Relaxed structures: P-3m1 BaMg2Sb2(0001) on I4/mcm TlSe(100)

6 cells of BaMg2Sb2(0001) on 2 of TlSe(100), with [1-100] along [010]; the film is strained by −1.7% and −2.8% in the plane and +1.5% along its normal. The learned potential PET-MAD placed the film on the substrate, for up to three pairs of terminations. DFT then relaxed up to 6 Å on each side of the interface, with the rest of the substrate held and the rest of the film rigid, and the same atoms of each slab alone.

The interface (18 Ba, 36 Mg, 36 Sb, 48 Se and 48 Tl atoms), relaxed in r2SCAN+rVV10:
186
Lattice="0 8.0426 0 -14.0779 0 0 0 0 61.44" pbc="T T F"
Se -7.042 1.507 6.732
Se -0.003 1.507 6.732
Se -10.564 6.55 6.72
Se -3.526 6.55 6.72
Tl -12.319 0.009 8.024
Tl -5.28 0.009 8.024
Tl -8.802 8.041 8.018
Tl -1.763 8.041 8.018
Tl -12.326 4.028 8.272
Tl -8.808 4.016 8.269
Tl -5.287 4.028 8.272
Tl -1.769 4.016 8.269
Se -10.557 1.444 9.527
Se -3.518 1.444 9.527
Se -7.041 6.605 9.524
Se -0.001 6.605 9.524
Se -7.039 2.584 10.725
Se 0 2.584 10.725
Se -10.558 5.459 10.726
Se -3.519 5.459 10.726
Tl -12.318 0 12.168
Tl -8.799 0 12.168
Tl -5.279 0 12.168
Tl -1.76 0 12.168
Tl -12.318 4.021 12.168
Tl -8.799 4.021 12.168
Tl -5.279 4.021 12.168
Tl -1.76 4.021 12.168
Se -10.559 2.576 13.614
Se -3.519 2.576 13.614
Se -7.039 5.467 13.614
Se 0 5.467 13.614
Se -7.039 1.446 14.744
Se 0 1.446 14.744
Se -10.559 6.597 14.744
Se -3.519 6.597 14.744
Tl -12.318 0 16.19
Tl -8.799 0 16.19
Tl -5.279 0 16.19
Tl -1.76 0 16.19
Tl -12.318 4.021 16.19
Tl -8.799 4.021 16.19
Tl -5.279 4.021 16.19
Tl -1.76 4.021 16.19
Se -10.559 1.446 17.635
Se -3.519 1.446 17.635
Se -7.039 6.597 17.635
Se 0 6.597 17.635
Se -7.039 2.576 18.765
Se 0 2.576 18.765
Se -10.559 5.467 18.765
Se -3.519 5.467 18.765
Tl -12.318 0 20.211
Tl -8.799 0 20.211
Tl -5.279 0 20.211
Tl -1.76 0 20.211
Tl -12.318 4.021 20.211
Tl -8.799 4.021 20.211
Tl -5.279 4.021 20.211
Tl -1.76 4.021 20.211
Se -10.559 2.576 21.657
Se -3.519 2.576 21.657
Se -7.039 5.467 21.657
Se 0 5.467 21.657
Se -7.039 1.446 22.787
Se 0 1.446 22.787
Se -10.559 6.597 22.787
Se -3.519 6.597 22.787
Tl -12.318 0 24.232
Tl -8.799 0 24.232
Tl -5.279 0 24.232
Tl -1.76 0 24.232
Tl -12.318 4.021 24.232
Tl -8.799 4.021 24.232
Tl -5.279 4.021 24.232
Tl -1.76 4.021 24.232
Se -7.08 6.56 25.629
Se -10.583 1.448 25.691
Se -3.507 1.422 25.712
Se -0.006 6.625 25.707
Se -7.166 2.461 26.642
Se -3.685 5.496 26.712
Se -10.645 5.491 26.868
Se -0.305 2.809 27.432
Tl -12.475 0.314 28.012
Tl -5.228 3.765 28.014
Tl -5.424 7.772 28.092
Tl -1.925 0.148 28.23
Tl -8.848 3.91 28.158
Tl -8.807 7.933 28.201
Tl -12.392 4.175 28.441
Tl -2.07 4.619 29.17
Se -10.548 2.386 29.545
Se -7.028 5.359 29.45
Se -3.81 2.18 29.579
Se -13.251 6.003 30.289
Mg -4.871 2.105 31.92
Mg -0.121 1.872 31.988
Mg -9.58 2.146 31.984
Mg -7.169 6.003 31.985
Mg -2.61 6.072 32.057
Mg -11.484 6.255 32.095
Sb -0.107 4.708 32.42
Sb -7.223 0.721 32.629
Sb -2.479 0.704 32.785
Sb -11.88 0.78 32.964
Sb -9.466 4.74 33.023
Sb -4.822 4.733 32.951
Ba -4.893 7.462 35.022
Ba -11.83 3.446 35.128
Ba -7.162 3.367 35.057
Ba -2.544 3.374 35.123
Ba -0.141 7.428 35.104
Ba -9.464 7.479 35.086
Sb -9.519 2.089 37.317
Sb -4.826 2.089 37.317
Sb -0.134 2.089 37.317
Sb -11.865 6.11 37.317
Sb -7.173 6.11 37.317
Sb -2.48 6.11 37.317
Mg -11.866 0.756 38.219
Mg -7.173 0.756 38.219
Mg -2.481 0.756 38.219
Mg -9.52 4.778 38.219
Mg -4.827 4.778 38.219
Mg -0.134 4.778 38.219
Mg -9.519 2.081 40.227
Mg -4.827 2.081 40.227
Mg -0.134 2.081 40.227
Mg -11.866 6.102 40.227
Mg -7.173 6.102 40.227
Mg -2.48 6.102 40.227
Sb -11.865 0.748 41.13
Sb -7.173 0.748 41.13
Sb -2.48 0.748 41.13
Sb -9.519 4.769 41.13
Sb -4.826 4.769 41.13
Sb -0.134 4.769 41.13
Ba -11.865 3.429 43.36
Ba -7.173 3.429 43.36
Ba -2.48 3.429 43.36
Ba -9.519 7.451 43.36
Ba -4.826 7.451 43.36
Ba -0.134 7.451 43.36
Sb -9.519 2.089 45.591
Sb -4.826 2.089 45.591
Sb -0.134 2.089 45.591
Sb -11.865 6.11 45.591
Sb -7.173 6.11 45.591
Sb -2.48 6.11 45.591
Mg -11.866 0.756 46.493
Mg -7.173 0.756 46.493
Mg -2.481 0.756 46.493
Mg -9.52 4.778 46.493
Mg -4.827 4.778 46.493
Mg -0.134 4.778 46.493
Mg -9.519 2.081 48.502
Mg -4.827 2.081 48.502
Mg -0.134 2.081 48.502
Mg -11.866 6.102 48.502
Mg -7.173 6.102 48.502
Mg -2.48 6.102 48.502
Sb -11.865 0.748 49.404
Sb -7.173 0.748 49.404
Sb -2.48 0.748 49.404
Sb -9.519 4.769 49.404
Sb -4.826 4.769 49.404
Sb -0.134 4.769 49.404
Ba -11.864 3.439 51.628
Ba -7.172 3.439 51.628
Ba -2.479 3.439 51.628
Ba -9.518 7.46 51.628
Ba -4.825 7.46 51.628
Ba -0.133 7.46 51.628
Sb -9.521 2.099 53.961
Sb -4.829 2.099 53.961
Sb -0.136 2.099 53.961
Sb -11.868 6.12 53.961
Sb -7.175 6.12 53.961
Sb -2.482 6.12 53.961
Mg -11.87 0.769 54.563
Mg -7.177 0.769 54.563
Mg -2.484 0.769 54.563
Mg -9.523 4.79 54.563
Mg -4.831 4.79 54.563
Mg -0.138 4.79 54.563

The strained slab of P-3m1 BaMg2Sb2(0001) alone (18 Ba, 36 Mg and 36 Sb atoms), relaxed in r2SCAN+rVV10:
90
Lattice="0 8.0426 0 -14.0779 0 0 0 0 35.84" pbc="T T F"
Mg -9.689 1.945 6.718
Mg -4.996 1.944 6.717
Mg -0.304 1.944 6.718
Mg -12.036 5.967 6.718
Mg -7.342 5.966 6.718
Mg -2.65 5.966 6.717
Sb -12.033 0.612 7.325
Sb -7.34 0.612 7.322
Sb -2.649 0.611 7.323
Sb -9.689 4.632 7.325
Sb -4.995 4.635 7.324
Sb -0.3 4.635 7.323
Ba -12.035 3.294 9.658
Ba -7.342 3.294 9.654
Ba -2.649 3.294 9.653
Ba -9.688 7.315 9.652
Ba -4.996 7.316 9.656
Ba -0.303 7.315 9.654
Sb -9.686 1.964 11.877
Sb -4.993 1.964 11.877
Sb -0.3 1.964 11.877
Sb -12.032 5.985 11.877
Sb -7.339 5.985 11.877
Sb -2.647 5.985 11.877
Mg -12.032 0.631 12.78
Mg -7.34 0.631 12.78
Mg -2.647 0.631 12.78
Mg -9.686 4.653 12.78
Mg -4.993 4.653 12.78
Mg -0.301 4.653 12.78
Mg -9.686 1.956 14.788
Mg -4.993 1.956 14.788
Mg -0.3 1.956 14.788
Mg -12.032 5.977 14.788
Mg -7.339 5.977 14.788
Mg -2.647 5.977 14.788
Sb -12.032 0.623 15.691
Sb -7.339 0.623 15.691
Sb -2.646 0.623 15.691
Sb -9.685 4.644 15.691
Sb -4.993 4.644 15.691
Sb -0.3 4.644 15.691
Ba -12.032 3.304 17.921
Ba -7.339 3.304 17.921
Ba -2.647 3.304 17.921
Ba -9.685 7.326 17.921
Ba -4.993 7.326 17.921
Ba -0.3 7.326 17.921
Sb -9.686 1.964 20.151
Sb -4.993 1.964 20.151
Sb -0.3 1.964 20.151
Sb -12.032 5.985 20.151
Sb -7.339 5.985 20.151
Sb -2.647 5.985 20.151
Mg -12.032 0.631 21.054
Mg -7.34 0.631 21.054
Mg -2.647 0.631 21.054
Mg -9.686 4.653 21.054
Mg -4.993 4.653 21.054
Mg -0.301 4.653 21.054
Mg -9.686 1.956 23.062
Mg -4.993 1.956 23.062
Mg -0.3 1.956 23.062
Mg -12.032 5.977 23.062
Mg -7.339 5.977 23.062
Mg -2.647 5.977 23.062
Sb -12.032 0.623 23.965
Sb -7.339 0.623 23.965
Sb -2.646 0.623 23.965
Sb -9.685 4.644 23.965
Sb -4.993 4.644 23.965
Sb -0.3 4.644 23.965
Ba -12.031 3.314 26.188
Ba -7.338 3.314 26.188
Ba -2.646 3.314 26.188
Ba -9.684 7.335 26.188
Ba -4.992 7.335 26.188
Ba -0.299 7.335 26.188
Sb -9.688 1.974 28.522
Sb -4.995 1.974 28.522
Sb -0.302 1.974 28.522
Sb -12.034 5.995 28.522
Sb -7.341 5.995 28.522
Sb -2.649 5.995 28.522
Mg -12.036 0.644 29.123
Mg -7.343 0.644 29.123
Mg -2.651 0.644 29.123
Mg -9.69 4.665 29.123
Mg -4.997 4.665 29.123
Mg -0.304 4.665 29.123
